Relaxed structures: I4/mcm Ni2B(101) on Fm-3m CaS(100)

4 cells of Ni2B(101) on 4 of CaS(100), with [1-1-1] along [011]; the film is strained by +2.8% and −1.3% in the plane and −0.5% along its normal. The learned potential PET-MAD placed the film on the substrate, for up to three pairs of terminations. DFT then relaxed up to 6 Å on each side of the interface, with the rest of the substrate held and the rest of the film rigid, and the same atoms of each slab alone.

The interface (28 B, 28 Ca, 56 Ni and 28 S atoms), relaxed in r2SCAN+rVV10:
140
Lattice="4.0193 0 0 0 16.0772 0 0 0 43.2" pbc="T T F"
S 2.013 2.008 7.029
S 2.013 6.027 7.029
S 2.013 10.046 7.029
S 2.013 14.066 7.029
Ca 0.003 4.017 7.11
Ca 0.003 8.036 7.11
Ca 0.003 12.055 7.11
Ca 0.003 16.074 7.11
S 0.001 -0.001 9.903
Ca 2.012 2.009 9.869
S 0.001 4.019 9.903
Ca 2.012 6.028 9.869
S 0.001 8.038 9.903
Ca 2.012 10.047 9.869
S 0.001 12.057 9.903
Ca 2.012 14.067 9.869
Ca 0 0 12.726
S 2.01 2.01 12.726
Ca 0 4.019 12.726
S 2.01 6.029 12.726
Ca 0 8.039 12.726
S 2.01 10.048 12.726
Ca 0 12.058 12.726
S 2.01 14.067 12.726
S 0 0 15.568
Ca 2.01 2.01 15.568
S 0 4.019 15.568
Ca 2.01 6.029 15.568
S 0 8.039 15.568
Ca 2.01 10.048 15.568
S 0 12.058 15.568
Ca 2.01 14.067 15.568
Ca 0 0 18.41
S 2.01 2.01 18.41
Ca 0 4.019 18.41
S 2.01 6.029 18.41
Ca 0 8.039 18.41
S 2.01 10.048 18.41
Ca 0 12.058 18.41
S 2.01 14.067 18.41
S 0.016 0 21.215
Ca 1.987 2.008 21.218
S 3.966 4.019 21.243
S 0.064 12.045 21.235
Ca 2.06 14.079 21.206
Ca 1.953 6.008 21.259
S 4.012 8.033 21.283
Ca 2.057 10.043 21.263
S 1.923 1.98 23.985
S 2.186 14.088 23.968
Ca 3.883 3.928 24.118
S 1.726 5.947 24.109
Ca 3.896 7.965 24.138
Ca 0.211 12.142 24.05
Ca 0.074 16.063 24.066
S 2.278 10.094 24.163
Ni 1.594 2.156 26.206
Ni 0.712 6.165 26.242
Ni 3.369 10.277 26.236
Ni 2.453 14.224 26.199
B 1.357 10.8 26.625
B 3.576 2.66 26.676
Ni 2.649 4.618 26.736
B 2.632 6.688 26.674
Ni 1.549 8.688 26.719
B 0.425 14.74 26.661
Ni 3.566 0.592 26.809
Ni 0.469 12.66 26.823
Ni 0.623 3.971 27.801
Ni 3.589 8.005 27.784
Ni 2.489 12.014 27.846
Ni 1.553 16.014 27.825
B 0.592 1.823 28.049
B 3.648 5.843 28.032
B 2.509 9.876 28.065
B 1.515 13.898 28.053
Ni 2.564 2.346 28.387
Ni 1.603 6.374 28.409
Ni 0.472 10.38 28.368
Ni 3.493 14.398 28.381
Ni 3.605 0.452 29.425
Ni 2.628 4.471 29.412
Ni 1.598 8.512 29.398
Ni 0.564 12.518 29.428
B 1.594 0.97 29.687
B 0.61 4.995 29.675
B 3.602 9.003 29.692
B 2.576 13.023 29.708
Ni 0.619 2.858 29.925
Ni 3.64 6.885 29.917
Ni 2.608 10.886 29.936
Ni 1.607 14.914 29.938
Ni 2.641 2.253 31.009
Ni 1.637 6.272 31.009
Ni 0.632 10.292 31.009
Ni 3.646 14.311 31.009
B 2.664 0.108 31.266
B 1.659 4.128 31.266
B 0.654 8.147 31.266
B 3.668 12.166 31.266
Ni 0.658 0.634 31.535
Ni 3.672 4.653 31.535
Ni 2.668 8.673 31.535
Ni 1.663 12.692 31.535
Ni 0.689 2.758 32.587
Ni 3.703 6.778 32.587
Ni 2.698 10.797 32.587
Ni 1.694 14.816 32.587
B 2.697 3.276 32.857
B 1.692 7.295 32.857
B 0.688 11.314 32.857
B 3.702 15.333 32.857
Ni 2.724 1.134 33.096
Ni 1.72 5.153 33.096
Ni 0.715 9.173 33.096
Ni 3.729 13.192 33.096
Ni 0.742 0.539 34.146
Ni 3.757 4.558 34.146
Ni 2.752 8.578 34.146
Ni 1.747 12.597 34.146
B 3.764 2.393 34.464
B 2.76 6.412 34.464
B 1.755 10.431 34.464
B 0.75 14.451 34.464
Ni 1.767 2.948 34.733
Ni 0.762 6.967 34.733
Ni 3.777 10.986 34.733
Ni 2.772 15.006 34.733
Ni 2.832 1.083 35.774
Ni 1.827 5.103 35.774
Ni 0.823 9.122 35.774
Ni 3.837 13.141 35.774
B 0.79 1.546 35.938
B 3.805 5.565 35.938
B 2.8 9.584 35.938
B 1.795 13.604 35.938
Ni 3.853 3.408 36.188
Ni 2.848 7.427 36.188
Ni 1.843 11.446 36.188
Ni 0.838 15.465 36.188

The strained slab of I4/mcm Ni2B(101) alone (28 B and 56 Ni atoms), relaxed in r2SCAN+rVV10:
84
Lattice="4.0193 0 0 0 16.0772 0 0 0 23.04" pbc="T T F"
Ni 1.481 2.151 6.585
Ni 0.476 6.17 6.585
Ni 3.491 10.189 6.585
Ni 2.486 14.209 6.585
B 3.495 2.658 6.863
B 2.49 6.678 6.863
B 1.485 10.697 6.863
B 0.48 14.716 6.863
Ni 3.555 0.593 6.989
Ni 2.55 4.612 6.989
Ni 1.545 8.632 6.989
Ni 0.54 12.651 6.989
Ni 0.543 3.953 8.054
Ni 3.557 7.973 8.054
Ni 2.553 11.992 8.054
Ni 1.548 16.011 8.054
B 0.547 1.794 8.321
B 3.561 5.813 8.321
B 2.556 9.832 8.321
B 1.552 13.851 8.321
Ni 2.563 2.329 8.653
Ni 1.558 6.348 8.653
Ni 0.554 10.367 8.653
Ni 3.568 14.386 8.653
Ni 3.606 0.434 9.668
Ni 2.601 4.453 9.668
Ni 1.597 8.472 9.668
Ni 0.592 12.492 9.668
B 1.593 0.946 9.937
B 0.589 4.965 9.937
B 3.603 8.985 9.937
B 2.598 13.004 9.937
Ni 0.613 2.836 10.177
Ni 3.627 6.855 10.177
Ni 2.623 10.874 10.177
Ni 1.618 14.894 10.177
Ni 2.643 2.222 11.264
Ni 1.639 6.242 11.264
Ni 0.634 10.261 11.264
Ni 3.648 14.28 11.264
B 2.666 0.077 11.521
B 1.661 4.097 11.521
B 0.656 8.116 11.521
B 3.671 12.135 11.521
Ni 0.66 0.603 11.79
Ni 3.675 4.623 11.79
Ni 2.67 8.642 11.79
Ni 1.665 12.661 11.79
Ni 0.691 2.728 12.841
Ni 3.705 6.747 12.841
Ni 2.7 10.766 12.841
Ni 1.695 14.786 12.841
B 2.699 3.245 13.112
B 1.694 7.264 13.112
B 0.69 11.283 13.112
B 3.704 15.303 13.112
Ni 2.726 1.103 13.35
Ni 1.722 5.123 13.35
Ni 0.717 9.142 13.35
Ni 3.731 13.161 13.35
Ni 0.744 0.508 14.401
Ni 3.759 4.528 14.401
Ni 2.754 8.547 14.401
Ni 1.749 12.566 14.401
B 3.766 2.362 14.718
B 2.761 6.381 14.718
B 1.757 10.401 14.718
B 0.752 14.42 14.718
Ni 1.769 2.917 14.988
Ni 0.764 6.936 14.988
Ni 3.779 10.956 14.988
Ni 2.774 14.975 14.988
Ni 2.834 1.053 16.029
Ni 1.829 5.072 16.029
Ni 0.825 9.091 16.029
Ni 3.839 13.111 16.029
B 0.792 1.515 16.193
B 3.807 5.534 16.193
B 2.802 9.554 16.193
B 1.797 13.573 16.193
Ni 3.855 3.377 16.443
Ni 2.85 7.396 16.443
Ni 1.845 11.415 16.443
Ni 0.84 15.435 16.443
